Relaxed surfaces of MgTi2N3 (C2/m)

Miller indices refer to the conventional cell with roughly a = 15.6 Å, b = 3.0 Å, c = 5.2 Å, beta = 109.2°. A slab's termination, or an adsorbate's site, needn't be the most stable one. Unless it was free, the lattice is the bulk crystal's, which may come from another functional.

A (30-1) slab (8 Mg, 24 N and 16 Ti atoms), relaxed in r2SCAN:
48
Lattice="2.9983 0 0 0 18.0975 0 0 0 21.1755" pbc="T T F"
Mg 1.499 7.528 7.307
Mg 1.499 13.637 7.343
N 0 15.241 7.329
N 0 0.039 7.408
N 0 2.999 7.386
N 0 5.91 7.39
N 0 9.14 7.383
N 0 11.98 7.445
Ti 1.499 4.502 7.547
Ti 1.499 10.529 7.525
Ti 1.499 16.601 7.54
Ti 1.499 1.503 7.582
N 1.499 1.483 9.541
N 1.499 4.581 9.453
Ti 0 6.122 9.525
N 1.499 7.547 9.481
N 1.499 10.565 9.473
Ti 0 12.115 9.492
Mg 0 15.045 9.5
N 1.499 16.616 9.52
Ti 0 0.001 9.572
Mg 0 3.041 9.587
Ti 0 8.985 9.56
N 1.499 13.499 9.571
Mg 1.499 4.494 11.588
N 0 6.053 11.634
Ti 1.499 7.535 11.603
N 0 12.133 11.604
Ti 1.499 16.647 11.616
Ti 1.499 1.413 11.651
N 0 2.954 11.723
N 0 9.017 11.656
Mg 1.499 10.588 11.676
Ti 1.499 13.517 11.683
N 0 15.068 11.703
N 0 18.086 11.695
Ti 0 3.033 13.628
Ti 0 6.032 13.593
Ti 0 9.032 13.635
N 1.499 13.652 13.731
Ti 0 15.104 13.651
N 1.499 1.625 13.785
N 1.499 4.536 13.79
N 1.499 7.496 13.767
N 1.499 10.392 13.847
Mg 0 11.996 13.833
N 1.499 16.493 13.793
Mg 0 0.007 13.868

A (30-1) slab with H added as an adsorbate (1 H, 16 Mg, 48 N and 32 Ti atoms), relaxed in r2SCAN with the first 48 atoms held:
97
Lattice="5.9966 0 0 0 18.0975 0 0 0 21.1755" pbc="T T F"
N 0 2.999 6.136
N 2.998 2.999 6.136
N 0 5.91 6.14
N 2.998 5.91 6.14
Mg 1.499 7.528 6.057
Mg 4.497 7.528 6.057
N 0 9.14 6.133
N 2.998 9.14 6.133
Mg 1.499 13.637 6.093
Mg 4.497 13.637 6.093
N 0 15.241 6.079
N 2.998 15.241 6.079
N 0 0.039 6.158
N 2.998 0.039 6.158
N 0 11.98 6.195
N 2.998 11.98 6.195
Ti 1.499 1.503 6.332
Ti 4.497 1.503 6.332
Ti 1.499 4.502 6.297
Ti 4.497 4.502 6.297
Ti 1.499 10.529 6.275
Ti 4.497 10.529 6.275
Ti 1.499 16.601 6.29
Ti 4.497 16.601 6.29
N 1.499 4.581 8.203
N 4.497 4.581 8.203
N 1.499 7.547 8.231
N 4.497 7.547 8.231
N 1.499 10.565 8.223
N 4.497 10.565 8.223
Ti 0 12.115 8.242
Ti 2.998 12.115 8.242
Mg 0 15.045 8.25
Mg 2.998 15.045 8.25
Ti 0 0.001 8.322
Ti 2.998 0.001 8.322
N 1.499 1.483 8.291
N 4.497 1.483 8.291
Mg 0 3.041 8.337
Mg 2.998 3.041 8.337
Ti 0 6.122 8.275
Ti 2.998 6.122 8.275
Ti 0 8.985 8.31
Ti 2.998 8.985 8.31
N 1.499 13.499 8.321
N 4.497 13.499 8.321
N 1.499 16.616 8.27
N 4.497 16.616 8.27
Mg 1.499 4.49 10.334
Mg 4.497 4.492 10.338
Ti 1.499 1.414 10.398
Ti 4.497 1.414 10.397
N 0.001 6.048 10.375
N 2.997 6.048 10.375
Ti 1.499 7.534 10.359
Ti 4.497 7.526 10.353
N 0.009 9.025 10.406
N 2.989 9.026 10.406
Mg 1.499 10.594 10.423
Mg 4.498 10.59 10.424
N 0.005 12.123 10.369
N 2.993 12.123 10.369
Ti 1.499 13.526 10.427
Ti 4.498 13.535 10.419
N 2.999 15.074 10.449
N 5.996 15.074 10.449
Ti 1.499 16.645 10.361
Ti 4.497 16.646 10.362
N 0 18.086 10.445
N 2.998 18.086 10.445
N 0 2.951 10.471
N 2.999 2.951 10.471
Ti 0.011 6.024 12.339
Ti 2.987 6.024 12.339
Ti 3.001 3.029 12.378
Ti 5.993 3.029 12.378
Ti 3.072 8.939 12.362
Ti 5.922 8.939 12.361
Ti 0.002 15.113 12.4
Ti 2.996 15.113 12.4
N 1.499 1.625 12.539
N 4.498 1.623 12.537
N 1.499 4.531 12.533
N 4.497 4.521 12.543
N 1.499 7.493 12.549
N 4.497 7.487 12.525
N 1.499 13.664 12.486
N 4.498 13.657 12.486
N 1.499 16.497 12.545
N 4.498 16.496 12.545
Mg 0 0.008 12.617
Mg 2.998 0.008 12.617
N 4.498 10.369 12.614
Mg 3.031 12.046 12.554
Mg 5.964 12.046 12.554
N 1.5 10.473 12.732
H 1.497 10.428 13.759

A (311) slab with H added as an adsorbate (1 H, 10 Mg, 30 N and 20 Ti atoms), relaxed in r2SCAN with the first 36 atoms held:
61
Lattice="6.0151 0 0 0.0145 9.0065 0 0 0 23.3193" pbc="T T F"
Mg 1.475 1.5 6.113
N 5.9 3.003 6.074
Mg 1.518 4.474 6.097
N 6.008 8.925 6.095
N 3.109 3.005 6.175
N 6.005 6.037 6.163
N 3.059 6.053 6.171
N 3.075 8.973 6.169
Ti 4.491 1.563 6.274
Ti 4.564 4.498 6.304
Ti 1.503 7.489 6.298
Ti 4.552 7.541 6.285
N 4.455 1.515 8.204
N 4.517 7.494 8.215
Ti 2.948 0.04 8.305
Mg 6.013 0.057 8.312
N 1.588 1.512 8.319
Mg 0.041 2.972 8.278
Ti 2.967 3.028 8.337
N 1.546 4.524 8.306
N 4.535 4.515 8.262
Ti 0.093 5.987 8.318
Ti 3.031 5.995 8.3
N 1.538 7.519 8.265
Ti 1.538 7.501 10.343
N 2.986 0.025 10.36
Mg 4.56 1.483 10.403
N 0.057 3.04 10.447
N 3.055 3.03 10.394
Ti 1.546 4.522 10.41
Ti 4.554 4.522 10.41
N 0.037 6.014 10.425
N 3.035 6.004 10.372
Mg 4.547 7.561 10.416
N 0.092 0.013 10.46
Ti 1.554 1.543 10.476
Ti 0.14 0.028 12.498
N 1.566 1.517 12.545
Ti 0.068 3.028 12.516
Ti 2.991 3.05 12.503
N 1.556 4.527 12.53
Ti 0.129 6.013 12.478
Mg 3.056 6.065 12.529
N 1.517 7.521 12.517
Mg 3.09 8.986 12.498
N 4.588 1.545 12.601
N 4.564 4.533 12.563
N 4.639 7.524 12.631
Ti 4.528 1.511 14.527
Ti 1.573 1.557 14.523
Ti 4.647 4.443 14.503
Ti 4.686 7.6 14.526
N 0.022 0.05 14.664
N 3.126 0.086 14.729
N 0.036 2.999 14.671
N 3.115 3.002 14.665
Mg 1.561 4.545 14.705
N 5.971 6.028 14.665
Mg 1.595 7.557 14.681
N 3.118 6.032 14.914
H 3.22 6.052 15.936

A (311) slab with H added as an adsorbate (1 H, 10 Mg, 30 N and 20 Ti atoms), relaxed in r2SCAN with the first 36 atoms held:
61
Lattice="6.0151 0 0 0.0145 9.0065 0 0 0 23.3193" pbc="T T F"
Mg 1.475 1.5 6.113
N 5.9 3.003 6.074
Mg 1.518 4.474 6.097
N 6.008 8.925 6.095
N 3.109 3.005 6.175
N 6.005 6.037 6.163
N 3.059 6.053 6.171
N 3.075 8.973 6.169
Ti 4.491 1.563 6.274
Ti 4.564 4.498 6.304
Ti 1.503 7.489 6.298
Ti 4.552 7.541 6.285
N 4.455 1.515 8.204
N 4.517 7.494 8.215
Ti 2.948 0.04 8.305
Mg 6.013 0.057 8.312
N 1.588 1.512 8.319
Mg 0.041 2.972 8.278
Ti 2.967 3.028 8.337
N 1.546 4.524 8.306
N 4.535 4.515 8.262
Ti 0.093 5.987 8.318
Ti 3.031 5.995 8.3
N 1.538 7.519 8.265
Ti 1.538 7.501 10.343
N 2.986 0.025 10.36
Mg 4.56 1.483 10.403
N 0.057 3.04 10.447
N 3.055 3.03 10.394
Ti 1.546 4.522 10.41
Ti 4.554 4.522 10.41
N 0.037 6.014 10.425
N 3.035 6.004 10.372
Mg 4.547 7.561 10.416
N 0.092 0.013 10.46
Ti 1.554 1.543 10.476
Ti 0.155 0.015 12.526
Ti 2.991 3.045 12.492
N 1.542 4.51 12.516
N 4.572 4.526 12.549
Ti 0.119 6.018 12.489
Mg 3.042 6.072 12.543
N 1.502 7.532 12.501
Mg 3.092 9.002 12.52
N 1.549 1.54 12.553
N 4.603 1.549 12.609
Ti 0.071 3.034 12.557
N 4.649 7.526 12.613
Ti 4.626 1.517 14.546
Ti 4.51 4.553 14.506
Ti 4.621 7.48 14.533
N 5.996 0.042 14.637
N 5.977 3.03 14.585
N 5.987 6.036 14.636
N 3.093 0.114 14.722
Ti 1.722 1.503 14.746
N 3.101 2.996 14.659
N 3.191 6.035 14.742
Mg 1.601 7.527 14.736
Mg 1.549 4.545 14.758
H 1.433 1.665 16.464
